Relaxed structures from a DFT study of these cases:
- AlCl3 adsorbed on amorphous SiO2 with 4.1 OH per nm²
- the reaction O-H* + AlCl3 → O-AlCl2* + HCl on amorphous SiO2 with 4.1 OH per nm²

They can include metastable forms and reference structures, such as a clean host or a free molecule. Learned potentials proposed many of the starting structures, and made any amorphous part.

A slab (AlCl3H12O60Si29), relaxed in r2SCAN+rVV10 with the first 34 atoms held:
105
Lattice="12.0481 0 0 -0.1842 12.0409 0 0 0 30" pbc="T T F"
H 6.495 8.504 6
H 1.397 2.37 6.221
H 5.891 4.253 6.189
H 11.44 11.547 6.236
O 0.269 11.59 6.618
O 0.771 2.226 6.933
O 8.161 3.645 7.092
H 10.634 4.226 7.212
Si 6.606 3.958 7.436
Si 6.571 8.685 7.449
Si 0.771 0.764 7.654
O 7.192 10.182 7.744
H 2.94 4.14 7.884
Si 9.444 3.98 8.027
O 5.941 2.668 8.148
O 7.549 7.546 8.092
O 5.076 8.57 8.086
O 2.237 0.405 8.21
O 6.488 5.182 8.481
O 9.145 0.083 8.704
O 11.695 0.874 8.784
O 9.067 5.368 8.81
O 3.884 10.753 8.875
O 9.703 2.679 8.951
Si 7.654 6.183 8.968
Si 7.948 10.878 9
Si 3.326 0.06 9.346
Si 10.2 1.178 9.301
Si 4.285 9.267 9.312
O 8.806 9.659 9.647
O 2.968 8.441 9.835
O 6.863 11.426 10.101
O 5.329 9.28 10.562
O 2.308 11.819 10.685
Si 3.008 4.299 9.33
O 3.009 5.894 9.466
O 4.473 1.165 9.663
Si 5.358 2.52 9.663
O 4.377 3.749 9.987
O 1.801 3.595 10.154
O 7.309 6.42 10.533
Si 2.85 7.024 10.579
O 6.532 2.652 10.792
O 10.33 1.08 10.903
Si 9.212 9.466 11.21
O 1.409 6.789 11.289
O 11.731 3.259 11.547
O 10.71 9.958 11.48
O 4.133 7.038 11.585
Si 1.298 3.308 11.669
O 8.995 7.953 11.71
Si 7.116 11.47 11.714
O 9.056 3.172 11.765
Si 10.461 2.341 11.921
Si 4.956 8.413 11.918
Si 7.612 2.457 11.978
Si 7.645 7.089 11.958
Si 2.003 0.282 12.136
O 7.9 0.875 12.068
O 8.22 10.378 12.087
O 1.953 1.915 12.215
O 0.329 11.778 12.337
O 6.406 8.009 12.495
O 1.688 4.568 12.646
Si 1.179 6.118 12.754
Si 11.44 10.558 12.792
O 5.898 11.239 12.761
O 3.967 9.264 12.864
O 7.913 6.035 13.155
O 0.256 9.307 13.346
O 2.747 11.623 13.265
O 10.727 1.805 13.409
O 11.713 6.136 13.355
O 7.149 2.835 13.499
O 1.966 7.161 13.733
O 10.392 11.21 13.851
Si 3.353 10.287 13.964
Si 1.177 8.451 14.373
Si 5.938 11.294 14.407
Si 10.324 0.655 14.478
Si 8.231 6.448 14.702
O 9.694 7.152 14.729
O 8.76 0.982 14.795
Si 7.401 1.844 14.764
Si 11.198 6.606 14.843
O 6.198 0.796 14.882
O 2.284 9.493 14.895
O 4.538 10.731 14.947
O 7.153 10.369 14.962
H 7.068 8.33 15.135
O 7.118 7.389 15.361
O 0.143 7.761 15.425
O 8.348 5.064 15.593
O 11.206 0.73 15.815
H 7.596 10.696 15.756
H 7.65 3.805 15.884
O 11.088 5.334 15.852
H 9.239 4.945 15.982
O 7.376 2.828 16.103
H 11.821 5.007 16.375
H 10.937 1.344 16.513
Al 7.866 2.319 17.83
Cl 7.659 0.206 17.855
Cl 9.931 2.921 17.854
Cl 6.664 3.407 19.142

A slab (AlCl3H12O60Si29), relaxed in r2SCAN+rVV10 with the first 34 atoms held:
105
Lattice="12.0481 0 0 -0.1842 12.0409 0 0 0 30" pbc="T T F"
H 6.495 8.504 6
H 1.397 2.37 6.221
H 5.891 4.253 6.189
H 11.44 11.547 6.236
O 0.269 11.59 6.618
O 0.771 2.226 6.933
O 8.161 3.645 7.092
H 10.634 4.226 7.212
Si 6.606 3.958 7.436
Si 6.571 8.685 7.449
Si 0.771 0.764 7.654
O 7.192 10.182 7.744
H 2.94 4.14 7.884
Si 9.444 3.98 8.027
O 5.941 2.668 8.148
O 7.549 7.546 8.092
O 5.076 8.57 8.086
O 2.237 0.405 8.21
O 6.488 5.182 8.481
O 9.145 0.083 8.704
O 11.695 0.874 8.784
O 9.067 5.368 8.81
O 3.884 10.753 8.875
O 9.703 2.679 8.951
Si 7.654 6.183 8.968
Si 7.948 10.878 9
Si 3.326 0.06 9.346
Si 10.2 1.178 9.301
Si 4.285 9.267 9.312
O 8.806 9.659 9.647
O 2.968 8.441 9.835
O 6.863 11.426 10.101
O 5.329 9.28 10.562
O 2.308 11.819 10.685
Si 3.009 4.297 9.331
O 3.005 5.892 9.464
O 4.473 1.165 9.662
Si 5.361 2.519 9.666
O 4.381 3.75 9.987
O 1.806 3.591 10.158
O 7.312 6.422 10.532
Si 2.849 7.022 10.577
O 6.531 2.64 10.802
O 10.34 1.083 10.903
Si 9.202 9.471 11.214
O 1.409 6.791 11.29
O 10.695 9.976 11.49
O 11.733 3.26 11.552
O 4.135 7.031 11.579
Si 1.3 3.307 11.674
O 8.993 7.958 11.715
Si 7.106 11.482 11.707
O 9.056 3.174 11.773
Si 10.462 2.344 11.922
Si 4.958 8.405 11.914
Si 7.617 2.447 11.988
Si 7.646 7.086 11.959
Si 2.012 0.28 12.143
O 7.933 0.869 12.053
O 8.196 10.372 12.099
O 1.956 1.913 12.219
O 0.337 11.777 12.36
O 6.405 8 12.495
O 1.686 4.571 12.647
O 5.871 11.299 12.735
Si 1.174 6.119 12.753
Si 11.441 10.559 12.8
O 3.966 9.258 12.855
O 7.922 6.028 13.146
O 11.704 6.152 13.342
O 0.251 9.303 13.346
O 2.765 11.621 13.269
O 10.728 1.803 13.409
O 7.153 2.793 13.513
O 1.962 7.16 13.735
O 10.382 11.203 13.865
Si 3.366 10.278 13.964
Si 1.177 8.453 14.375
Si 5.952 11.265 14.389
Si 10.342 0.662 14.49
Si 8.242 6.421 14.699
O 9.691 7.16 14.723
H 8.036 10.457 14.663
O 8.77 0.942 14.802
Si 7.412 1.813 14.791
Si 11.199 6.614 14.836
O 6.225 0.749 14.909
O 2.286 9.495 14.891
O 7.122 10.261 14.896
O 4.567 10.686 14.945
H 7.018 8.255 15.213
O 7.105 7.307 15.388
O 0.138 7.771 15.426
O 8.405 5.021 15.548
O 11.241 0.739 15.812
O 11.143 5.316 15.816
H 7.674 3.79 15.856
H 9.296 4.9 15.934
O 7.392 2.824 16.102
H 10.981 1.352 16.515
H 11.734 5.209 16.563
Cl 9.973 2.959 17.811
Al 7.88 2.426 17.867
Cl 7.589 0.352 18.018
Cl 6.759 3.727 19.057

A slab (AlCl3H12O60Si29), relaxed in r2SCAN+rVV10 with the first 34 atoms held:
105
Lattice="12.0481 0 0 -0.1842 12.0409 0 0 0 30" pbc="T T F"
H 6.495 8.504 6
H 1.397 2.37 6.221
H 5.891 4.253 6.189
H 11.44 11.547 6.236
O 0.269 11.59 6.618
O 0.771 2.226 6.933
O 8.161 3.645 7.092
H 10.634 4.226 7.212
Si 6.606 3.958 7.436
Si 6.571 8.685 7.449
Si 0.771 0.764 7.654
O 7.192 10.182 7.744
H 2.94 4.14 7.884
Si 9.444 3.98 8.027
O 5.941 2.668 8.148
O 7.549 7.546 8.092
O 5.076 8.57 8.086
O 2.237 0.405 8.21
O 6.488 5.182 8.481
O 9.145 0.083 8.704
O 11.695 0.874 8.784
O 9.067 5.368 8.81
O 3.884 10.753 8.875
O 9.703 2.679 8.951
Si 7.654 6.183 8.968
Si 7.948 10.878 9
Si 3.326 0.06 9.346
Si 10.2 1.178 9.301
Si 4.285 9.267 9.312
O 8.806 9.659 9.647
O 2.968 8.441 9.835
O 6.863 11.426 10.101
O 5.329 9.28 10.562
O 2.308 11.819 10.685
Si 3.008 4.299 9.33
O 3.01 5.894 9.466
O 4.473 1.164 9.662
Si 5.358 2.519 9.663
O 4.377 3.748 9.987
O 1.8 3.596 10.154
O 7.308 6.42 10.533
Si 2.85 7.024 10.579
O 6.531 2.649 10.793
O 10.332 1.08 10.903
Si 9.211 9.466 11.21
O 1.409 6.79 11.288
O 11.73 3.259 11.547
O 10.708 9.96 11.482
O 4.133 7.038 11.585
Si 1.297 3.309 11.67
O 8.996 7.952 11.709
Si 7.115 11.471 11.714
O 9.056 3.173 11.763
Si 10.46 2.342 11.92
Si 4.957 8.413 11.918
Si 7.613 2.456 11.978
Si 7.645 7.088 11.957
Si 2.002 0.283 12.136
O 7.904 0.874 12.067
O 8.215 10.375 12.088
O 1.953 1.916 12.214
O 0.328 11.78 12.338
O 6.406 8.007 12.496
O 1.686 4.57 12.646
Si 1.177 6.119 12.752
Si 11.44 10.559 12.792
O 5.897 11.245 12.762
O 3.968 9.264 12.865
O 7.914 6.034 13.152
O 11.71 6.143 13.349
O 0.256 9.308 13.346
O 2.747 11.624 13.264
O 10.723 1.807 13.409
O 7.151 2.833 13.499
O 1.964 7.161 13.733
O 10.392 11.211 13.853
Si 3.354 10.288 13.963
Si 1.177 8.453 14.372
Si 5.937 11.297 14.409
Si 10.324 0.656 14.479
Si 8.236 6.442 14.7
O 9.695 7.154 14.725
O 8.759 0.979 14.799
Si 7.402 1.844 14.766
Si 11.2 6.609 14.839
O 6.198 0.797 14.887
O 2.285 9.493 14.894
O 4.537 10.732 14.947
O 7.151 10.369 14.964
H 7.059 8.311 15.146
O 7.119 7.371 15.37
O 0.144 7.764 15.425
O 8.367 5.055 15.583
H 7.606 10.7 15.749
O 11.209 0.731 15.814
O 11.111 5.326 15.837
H 7.66 3.806 15.877
H 9.259 4.936 15.969
O 7.379 2.832 16.1
H 10.951 1.358 16.504
H 11.796 5.107 16.471
Al 7.869 2.342 17.829
Cl 9.936 2.938 17.846
Cl 7.656 0.23 17.875
Cl 6.674 3.459 19.124

A slab (AlCl3H12O60Si29), relaxed in r2SCAN+rVV10 with the first 34 atoms held:
105
Lattice="12.0481 0 0 -0.1842 12.0409 0 0 0 30" pbc="T T F"
H 6.495 8.504 6
H 1.397 2.37 6.221
H 5.891 4.253 6.189
H 11.44 11.547 6.236
O 0.269 11.59 6.618
O 0.771 2.226 6.933
O 8.161 3.645 7.092
H 10.634 4.226 7.212
Si 6.606 3.958 7.436
Si 6.571 8.685 7.449
Si 0.771 0.764 7.654
O 7.192 10.182 7.744
H 2.94 4.14 7.884
Si 9.444 3.98 8.027
O 5.941 2.668 8.148
O 7.549 7.546 8.092
O 5.076 8.57 8.086
O 2.237 0.405 8.21
O 6.488 5.182 8.481
O 9.145 0.083 8.704
O 11.695 0.874 8.784
O 9.067 5.368 8.81
O 3.884 10.753 8.875
O 9.703 2.679 8.951
Si 7.654 6.183 8.968
Si 7.948 10.878 9
Si 3.326 0.06 9.346
Si 10.2 1.178 9.301
Si 4.285 9.267 9.312
O 8.806 9.659 9.647
O 2.968 8.441 9.835
O 6.863 11.426 10.101
O 5.329 9.28 10.562
O 2.308 11.819 10.685
Si 3.008 4.298 9.33
O 2.999 5.893 9.465
O 4.473 1.166 9.664
Si 5.361 2.522 9.665
O 4.38 3.752 9.985
O 1.806 3.586 10.155
O 7.314 6.42 10.533
Si 2.846 7.022 10.578
O 6.535 2.659 10.795
O 10.348 1.091 10.902
Si 9.199 9.473 11.215
O 1.408 6.79 11.295
O 10.692 9.978 11.494
O 11.736 3.27 11.553
O 4.133 7.031 11.579
Si 1.304 3.307 11.673
O 8.992 7.96 11.717
Si 7.108 11.489 11.707
O 9.063 3.176 11.801
Si 10.472 2.346 11.928
Si 4.958 8.404 11.913
O 7.944 0.877 12.009
Si 7.617 2.45 11.981
Si 7.647 7.084 11.96
Si 2.015 0.279 12.143
O 8.193 10.374 12.102
O 1.954 1.911 12.22
O 0.344 11.767 12.357
O 6.405 8 12.492
O 1.7 4.568 12.645
Si 1.182 6.114 12.76
Si 11.45 10.549 12.801
O 5.884 11.329 12.755
O 3.972 9.264 12.853
O 7.921 6.03 13.151
O 0.257 9.287 13.336
O 2.769 11.624 13.27
O 10.77 1.792 13.407
O 11.719 6.133 13.364
O 7.122 2.771 13.504
O 1.975 7.155 13.736
O 10.412 11.195 13.885
Si 3.366 10.278 13.963
Si 1.181 8.443 14.373
Si 5.949 11.272 14.408
Si 10.329 0.664 14.474
O 8.734 0.878 14.679
Si 8.238 6.44 14.701
O 9.701 7.146 14.738
H 8.031 10.489 14.705
Si 7.411 1.795 14.777
Si 11.207 6.594 14.858
O 2.284 9.495 14.886
O 7.118 10.263 14.913
O 4.564 10.684 14.949
O 6.219 0.745 14.972
H 7.054 8.315 15.195
O 7.118 7.363 15.367
O 0.147 7.764 15.428
O 8.354 5.042 15.56
O 11.136 0.895 15.841
H 7.728 3.778 15.837
O 11.123 5.327 15.864
O 7.49 2.793 16.089
H 9.152 4.982 16.122
H 11.835 5.06 16.448
H 10.657 0.778 16.672
Cl 8.495 0.385 17.863
Al 7.831 2.409 17.894
Cl 9.441 3.743 18.294
Cl 6.046 2.764 18.918

A slab (AlCl3H12O60Si29), relaxed in r2SCAN+rVV10 with the first 34 atoms held:
105
Lattice="12.0481 0 0 -0.1842 12.0409 0 0 0 30" pbc="T T F"
H 6.495 8.504 6
H 1.397 2.37 6.221
H 5.891 4.253 6.189
H 11.44 11.547 6.236
O 0.269 11.59 6.618
O 0.771 2.226 6.933
O 8.161 3.645 7.092
H 10.634 4.226 7.212
Si 6.606 3.958 7.436
Si 6.571 8.685 7.449
Si 0.771 0.764 7.654
O 7.192 10.182 7.744
H 2.94 4.14 7.884
Si 9.444 3.98 8.027
O 5.941 2.668 8.148
O 7.549 7.546 8.092
O 5.076 8.57 8.086
O 2.237 0.405 8.21
O 6.488 5.182 8.481
O 9.145 0.083 8.704
O 11.695 0.874 8.784
O 9.067 5.368 8.81
O 3.884 10.753 8.875
O 9.703 2.679 8.951
Si 7.654 6.183 8.968
Si 7.948 10.878 9
Si 3.326 0.06 9.346
Si 10.2 1.178 9.301
Si 4.285 9.267 9.312
O 8.806 9.659 9.647
O 2.968 8.441 9.835
O 6.863 11.426 10.101
O 5.329 9.28 10.562
O 2.308 11.819 10.685
Si 3.01 4.298 9.331
O 3.004 5.893 9.465
O 4.472 1.165 9.662
Si 5.361 2.519 9.666
O 4.381 3.75 9.987
O 1.806 3.592 10.158
O 7.312 6.421 10.532
Si 2.849 7.023 10.578
O 6.53 2.641 10.802
O 10.341 1.083 10.902
Si 9.202 9.471 11.214
O 1.409 6.792 11.291
O 10.695 9.976 11.49
O 11.733 3.26 11.55
O 4.134 7.032 11.579
Si 1.3 3.307 11.674
O 8.994 7.958 11.714
Si 7.107 11.482 11.708
O 9.057 3.176 11.767
Si 10.461 2.345 11.92
Si 4.958 8.406 11.915
Si 7.618 2.447 11.985
Si 7.646 7.085 11.959
Si 2.012 0.281 12.142
O 7.935 0.869 12.051
O 8.196 10.372 12.099
O 1.956 1.914 12.219
O 0.337 11.778 12.358
O 6.405 8.001 12.494
O 1.685 4.571 12.648
O 5.874 11.298 12.738
Si 1.175 6.12 12.755
Si 11.442 10.559 12.799
O 3.967 9.26 12.856
O 7.921 6.029 13.149
O 11.706 6.151 13.348
O 0.252 9.303 13.345
O 2.765 11.623 13.268
O 10.724 1.807 13.409
O 7.159 2.795 13.511
O 1.963 7.161 13.736
O 10.386 11.205 13.866
Si 3.366 10.28 13.964
Si 1.179 8.454 14.374
Si 5.951 11.27 14.392
Si 10.344 0.663 14.489
Si 8.24 6.429 14.701
O 9.691 7.163 14.724
H 8.037 10.493 14.727
O 8.77 0.936 14.804
Si 7.416 1.815 14.789
Si 11.198 6.617 14.84
O 6.225 0.755 14.91
O 2.287 9.497 14.89
O 7.118 10.267 14.908
O 4.566 10.691 14.945
H 7.026 8.272 15.209
O 7.106 7.322 15.383
O 0.14 7.773 15.427
O 8.399 5.031 15.555
O 11.243 0.745 15.81
H 7.681 3.799 15.848
O 11.13 5.327 15.829
H 9.288 4.916 15.951
O 7.401 2.83 16.096
H 10.982 1.358 16.513
H 11.759 5.179 16.537
Cl 9.976 2.955 17.816
Al 7.877 2.446 17.864
Cl 7.561 0.378 18.038
Cl 6.766 3.783 19.024

A slab (AlCl3H12O60Si29), relaxed in r2SCAN+rVV10 with the first 34 atoms held:
105
Lattice="12.0481 0 0 -0.1842 12.0409 0 0 0 30" pbc="T T F"
H 6.495 8.504 6
H 1.397 2.37 6.221
H 5.891 4.253 6.189
H 11.44 11.547 6.236
O 0.269 11.59 6.618
O 0.771 2.226 6.933
O 8.161 3.645 7.092
H 10.634 4.226 7.212
Si 6.606 3.958 7.436
Si 6.571 8.685 7.449
Si 0.771 0.764 7.654
O 7.192 10.182 7.744
H 2.94 4.14 7.884
Si 9.444 3.98 8.027
O 5.941 2.668 8.148
O 7.549 7.546 8.092
O 5.076 8.57 8.086
O 2.237 0.405 8.21
O 6.488 5.182 8.481
O 9.145 0.083 8.704
O 11.695 0.874 8.784
O 9.067 5.368 8.81
O 3.884 10.753 8.875
O 9.703 2.679 8.951
Si 7.654 6.183 8.968
Si 7.948 10.878 9
Si 3.326 0.06 9.346
Si 10.2 1.178 9.301
Si 4.285 9.267 9.312
O 8.806 9.659 9.647
O 2.968 8.441 9.835
O 6.863 11.426 10.101
O 5.329 9.28 10.562
O 2.308 11.819 10.685
Si 3.015 4.3 9.328
O 3.019 5.896 9.455
O 4.471 1.164 9.659
Si 5.357 2.517 9.66
O 4.386 3.751 9.987
O 1.812 3.593 10.15
O 7.335 6.396 10.549
Si 2.846 7.02 10.572
O 6.539 2.625 10.777
O 10.347 1.095 10.902
Si 9.189 9.472 11.222
O 1.402 6.782 11.269
O 11.742 3.278 11.537
O 10.67 9.998 11.52
O 4.127 7.032 11.58
O 9.055 3.195 11.732
Si 1.31 3.318 11.67
O 8.987 7.959 11.731
Si 7.104 11.497 11.702
Si 10.463 2.373 11.901
Si 4.952 8.404 11.912
O 7.958 0.873 12.048
Si 7.626 2.45 11.958
Si 7.645 7.076 11.978
Si 2.006 0.285 12.14
O 8.168 10.365 12.104
O 1.958 1.919 12.213
O 0.322 11.802 12.363
O 6.398 7.994 12.484
O 1.705 4.58 12.636
Si 1.176 6.125 12.744
O 5.853 11.345 12.714
Si 11.424 10.59 12.823
O 3.977 9.27 12.856
O 7.904 6.07 13.232
O 11.711 6.145 13.331
O 2.755 11.622 13.267
O 10.701 1.857 13.4
O 0.238 9.345 13.376
O 7.145 2.818 13.464
O 1.96 7.191 13.701
O 10.363 11.255 13.885
Si 3.366 10.282 13.964
Si 1.169 8.461 14.378
Si 5.937 11.327 14.362
Si 10.327 0.724 14.486
H 8.051 10.589 14.573
Si 8.223 6.61 14.744
O 8.763 1.006 14.842
Si 7.397 1.882 14.777
O 9.741 7.137 14.752
O 6.215 0.801 14.896
Si 11.243 6.558 14.855
O 2.293 9.497 14.891
O 7.158 10.376 14.87
O 4.575 10.712 14.933
H 7.162 8.612 15.141
O 7.184 7.658 15.334
O 0.147 7.766 15.421
H 7.74 4.442 15.659
O 11.372 5.209 15.731
O 11.257 0.815 15.793
O 8.142 5.349 15.843
O 7.327 2.959 15.99
H 11.232 1.607 16.338
H 11.269 5.284 16.686
H 7.806 2.771 16.818
Al 8.403 5.459 17.705
Cl 9.731 7.065 18.017
Cl 9.416 3.587 18.099
Cl 6.501 5.525 18.563

A slab (H12O60Si29), relaxed in r2SCAN+rVV10 with the first 34 atoms held:
101
Lattice="12.0481 0 0 -0.1842 12.0409 0 0 0 30" pbc="T T F"
H 6.495 8.504 6
H 1.397 2.37 6.221
H 5.891 4.253 6.189
H 11.44 11.547 6.236
O 0.269 11.59 6.618
O 0.771 2.226 6.933
O 8.161 3.645 7.092
H 10.634 4.226 7.212
Si 6.606 3.958 7.436
Si 6.571 8.685 7.449
Si 0.771 0.764 7.654
O 7.192 10.182 7.744
H 2.94 4.14 7.884
Si 9.444 3.98 8.027
O 5.941 2.668 8.148
O 7.549 7.546 8.092
O 5.076 8.57 8.086
O 2.237 0.405 8.21
O 6.488 5.182 8.481
O 9.145 0.083 8.704
O 11.695 0.874 8.784
O 9.067 5.368 8.81
O 3.884 10.753 8.875
O 9.703 2.679 8.951
Si 7.654 6.183 8.968
Si 7.948 10.878 9
Si 3.326 0.06 9.346
Si 10.2 1.178 9.301
Si 4.285 9.267 9.312
O 8.806 9.659 9.647
O 2.968 8.441 9.835
O 6.863 11.426 10.101
O 5.329 9.28 10.562
O 2.308 11.819 10.685
Si 3.016 4.297 9.329
O 3.018 5.893 9.459
O 4.471 1.164 9.66
Si 5.362 2.514 9.666
O 4.386 3.748 9.989
O 1.809 3.591 10.15
O 7.311 6.415 10.536
Si 2.85 7.02 10.573
O 6.528 2.619 10.806
O 10.337 1.09 10.903
Si 9.202 9.466 11.213
O 1.407 6.78 11.275
O 11.729 3.276 11.536
O 10.69 9.978 11.501
O 4.134 7.031 11.578
Si 1.298 3.312 11.665
O 8.999 7.949 11.707
Si 7.107 11.47 11.713
O 9.042 3.176 11.761
Si 10.456 2.362 11.908
Si 4.954 8.407 11.912
Si 7.613 2.433 11.995
Si 7.646 7.091 11.958
Si 1.997 0.281 12.136
O 7.934 0.855 12.081
O 8.185 10.352 12.091
O 1.942 1.914 12.214
O 0.323 11.781 12.353
O 6.403 8.005 12.491
O 1.699 4.57 12.638
Si 1.181 6.119 12.747
O 5.866 11.274 12.736
Si 11.422 10.571 12.814
O 3.963 9.26 12.854
O 7.916 6.049 13.167
O 2.746 11.623 13.267
O 10.719 1.835 13.4
O 11.723 6.138 13.354
O 0.231 9.32 13.374
O 7.148 2.795 13.515
O 1.972 7.178 13.707
O 10.367 11.235 13.868
Si 3.354 10.282 13.956
Si 1.17 8.448 14.372
Si 5.963 11.241 14.388
Si 10.336 0.69 14.477
Si 8.288 6.422 14.704
O 9.729 7.158 14.744
Si 7.401 1.843 14.816
H 7.212 9.414 14.798
O 6.268 0.714 14.928
O 8.815 1.068 14.906
Si 11.228 6.564 14.868
O 2.283 9.492 14.889
O 7.194 10.373 14.942
O 4.548 10.706 14.939
O 7.151 7.47 15.243
O 0.168 7.74 15.432
O 8.472 5.139 15.664
O 11.326 0.77 15.754
H 7.845 4.399 15.789
O 11.266 5.293 15.867
H 10.378 4.944 16.038
H 11.499 1.633 16.136
O 7.212 2.88 16.069
H 7.1 7.58 16.196
H 7.142 2.507 16.949

A slab (AlCl2H11O60Si29), relaxed in r2SCAN+rVV10 with the first 34 atoms held:
103
Lattice="12.0481 0 0 -0.1842 12.0409 0 0 0 30" pbc="T T F"
H 6.495 8.504 6
H 1.397 2.37 6.221
H 5.891 4.253 6.189
H 11.44 11.547 6.236
O 0.269 11.59 6.618
O 0.771 2.226 6.933
O 8.161 3.645 7.092
H 10.634 4.226 7.212
Si 6.606 3.958 7.436
Si 6.571 8.685 7.449
Si 0.771 0.764 7.654
O 7.192 10.182 7.744
H 2.94 4.14 7.884
Si 9.444 3.98 8.027
O 5.941 2.668 8.148
O 7.549 7.546 8.092
O 5.076 8.57 8.086
O 2.237 0.405 8.21
O 6.488 5.182 8.481
O 9.145 0.083 8.704
O 11.695 0.874 8.784
O 9.067 5.368 8.81
O 3.884 10.753 8.875
O 9.703 2.679 8.951
Si 7.654 6.183 8.968
Si 7.948 10.878 9
Si 3.326 0.06 9.346
Si 10.2 1.178 9.301
Si 4.285 9.267 9.312
O 8.806 9.659 9.647
O 2.968 8.441 9.835
O 6.863 11.426 10.101
O 5.329 9.28 10.562
O 2.308 11.819 10.685
Si 3.016 4.295 9.331
O 3.016 5.892 9.463
O 4.47 1.164 9.658
Si 5.367 2.512 9.667
O 4.382 3.743 9.99
O 1.8 3.611 10.161
O 7.317 6.419 10.538
Si 2.857 7.022 10.572
O 6.54 2.62 10.79
O 10.35 1.092 10.902
Si 9.202 9.47 11.213
O 1.411 6.787 11.287
O 10.691 9.985 11.492
O 11.725 3.28 11.561
O 4.133 7.034 11.584
Si 1.292 3.312 11.671
O 9.004 7.95 11.717
Si 7.108 11.475 11.715
O 9.044 3.171 11.78
Si 10.453 2.35 11.929
Si 4.955 8.414 11.914
Si 7.606 2.43 12.002
Si 7.647 7.095 11.961
Si 2.011 0.288 12.138
O 7.946 0.856 12.058
O 8.182 10.348 12.089
O 1.951 1.922 12.213
O 0.341 11.782 12.359
O 6.402 8.005 12.496
O 1.692 4.572 12.66
O 5.87 11.274 12.737
Si 1.2 6.122 12.751
O 3.95 9.262 12.844
Si 11.411 10.594 12.805
O 7.911 6.055 13.178
O 2.775 11.647 13.263
O 10.734 1.818 13.413
O 11.732 6.118 13.385
O 0.217 9.322 13.357
O 7.096 2.797 13.491
O 1.961 7.186 13.727
Si 3.385 10.307 13.95
O 10.357 11.248 13.852
Si 1.191 8.499 14.353
Si 5.983 11.269 14.397
Si 10.278 0.692 14.498
Si 8.251 6.412 14.72
O 9.701 7.191 14.735
Si 11.208 6.704 14.804
H 7.214 9.445 14.824
O 6.231 0.738 14.916
O 8.76 1.099 14.86
Si 7.341 1.899 14.855
O 2.292 9.53 14.878
O 7.227 10.406 14.934
O 4.58 10.683 14.938
O 7.136 7.453 15.288
O 0.169 7.8 15.426
O 8.451 5.116 15.653
O 11.222 0.745 15.804
O 11.158 5.43 15.93
H 7.381 3.769 15.971
O 7.121 2.848 16.127
H -0.067 4.999 16.192
H 7.136 7.573 16.244
H 10.991 1.393 16.478
Al 9.613 5.021 16.943
Cl 10.162 3.173 17.784
Cl 9.319 6.613 18.283

A slab (AlCl3H12O60Si29), relaxed in r2SCAN+rVV10 with the first 34 atoms held:
105
Lattice="12.0481 0 0 -0.1842 12.0409 0 0 0 30" pbc="T T F"
H 6.495 8.504 6
H 1.397 2.37 6.221
H 5.891 4.253 6.189
H 11.44 11.547 6.235
O 0.269 11.591 6.618
O 0.771 2.226 6.933
O 8.161 3.645 7.092
H 10.633 4.226 7.212
Si 6.606 3.958 7.436
Si 6.571 8.685 7.449
Si 0.771 0.764 7.654
O 7.192 10.182 7.744
H 2.94 4.14 7.884
Si 9.444 3.98 8.027
O 5.941 2.668 8.148
O 7.549 7.546 8.092
O 5.076 8.57 8.086
O 2.237 0.405 8.21
O 6.488 5.182 8.481
O 9.145 0.083 8.704
O 11.695 0.874 8.784
O 9.067 5.368 8.81
O 3.884 10.753 8.875
O 9.703 2.679 8.951
Si 7.654 6.183 8.968
Si 7.948 10.878 9.001
Si 3.326 0.06 9.346
Si 10.2 1.178 9.301
Si 4.285 9.267 9.312
O 8.806 9.659 9.647
O 2.968 8.441 9.835
O 6.863 11.426 10.101
O 5.329 9.28 10.562
O 2.308 11.819 10.685
Si 3.003 4.287 9.334
O 2.97 5.881 9.491
O 4.473 1.165 9.661
Si 5.364 2.518 9.67
O 4.384 3.753 9.985
O 1.805 3.552 10.143
O 7.303 6.417 10.53
Si 2.835 7.028 10.589
O 6.528 2.627 10.818
O 10.347 1.084 10.901
Si 9.206 9.462 11.209
O 1.398 6.828 11.319
O 10.706 9.948 11.479
O 11.734 3.263 11.564
O 4.129 7.036 11.582
Si 1.303 3.3 11.669
O 8.991 7.949 11.704
Si 7.116 11.483 11.704
O 9.057 3.172 11.772
Si 10.463 2.342 11.925
Si 4.954 8.408 11.914
Si 7.623 2.437 12.002
Si 7.638 7.086 11.952
Si 2.013 0.277 12.145
O 7.958 0.86 12.056
O 8.197 10.362 12.096
O 1.951 1.908 12.222
O 0.34 11.762 12.362
O 6.404 8.007 12.49
O 1.712 4.583 12.601
O 5.879 11.314 12.734
Si 1.192 6.115 12.772
Si 11.446 10.538 12.789
O 3.974 9.265 12.862
O 7.91 6.04 13.151
O 0.261 9.289 13.348
O 2.771 11.624 13.27
O 10.719 1.792 13.41
O 11.722 6.119 13.386
O 7.182 2.769 13.535
O 1.974 7.155 13.759
O 10.355 11.171 13.826
Si 3.376 10.287 13.969
Si 1.196 8.454 14.385
Si 5.97 11.271 14.384
Si 10.371 0.627 14.479
H 8.033 10.393 14.534
Si 8.228 6.486 14.69
O 9.675 7.254 14.666
Si 7.464 1.82 14.835
Si 11.165 6.684 14.813
O 8.821 0.932 14.872
O 2.298 9.503 14.898
O 7.141 10.25 14.871
O 4.583 10.7 14.945
O 6.287 0.731 14.951
H 7.005 8.33 15.179
O 7.096 7.383 15.37
O 0.139 7.779 15.43
O 8.548 5.172 15.595
O 11.347 0.61 15.746
Cl 1.409 3.48 15.699
H 7.988 4.375 15.751
H 10.007 5.152 15.913
O 11.008 5.422 15.894
O 7.434 2.87 16.084
H 11.348 1.355 16.363
H 7.828 2.589 16.917
Al 0.031 4.407 17.001
Cl 10.578 3.029 17.708
Cl 0.83 5.666 18.463
